Relaxed surfaces of WS2Ne (P-6m2)

Miller indices refer to the conventional cell with roughly a = 3.2 Å, c = 9.3 Å. A slab's termination, or an adsorbate's site, needn't be the most stable one. Unless it was free, the lattice is the bulk crystal's, which may come from another functional.

A (0001) slab (2 Ne, 4 S and 2 W atoms), relaxed in r2SCAN+rVV10 with the first 3 atoms held:
8
Lattice="3.171 0 0 -1.5855 2.7462 0 0 0 29.6095" pbc="T T F"
Ne 0 0 13.367
S 0 1.831 16.242
W 0 0 17.803
S 0 1.831 7.422
W 0 0 8.984
S 0 1.831 10.547
S 0 1.831 19.366
Ne 0 0 22.255

A (0001) slab (4 Ne, 8 S and 4 W atoms), relaxed in r2SCAN+rVV10:
16
Lattice="3.171 0 0 0 5.4923 0 0 0 32.4846" pbc="T T F"
Ne 0 5.489 7.396
S 0 1.833 10.288
S 1.585 4.577 10.288
W 0 0.001 11.849
W 1.585 2.747 11.851
S 0 1.832 13.413
S 1.585 4.578 13.413
Ne 1.585 2.745 16.242
Ne 0 5.491 16.243
S 0 1.832 19.072
S 1.585 4.578 19.072
W 0 0.001 20.634
W 1.585 2.747 20.635
S 0 1.831 22.197
S 1.585 4.579 22.197
Ne 1.585 2.743 25.089

A (0001) slab (3 Ne, 6 S and 3 W atoms), relaxed in r2SCAN+rVV10 with the first 4 atoms held:
12
Lattice="3.171 0 0 -1.5855 2.7462 0 0 0 38.4819" pbc="T T F"
S 0 1.831 16.242
W 0 0 17.803
S 0 1.831 19.364
Ne 0 0 22.24
S 0 1.831 7.484
W 0 0 9.046
S 0 1.831 10.608
Ne 0 0 13.426
S 0 1.831 25.049
W 0 0 26.612
S 0 1.831 28.174
Ne 0 0 31.076
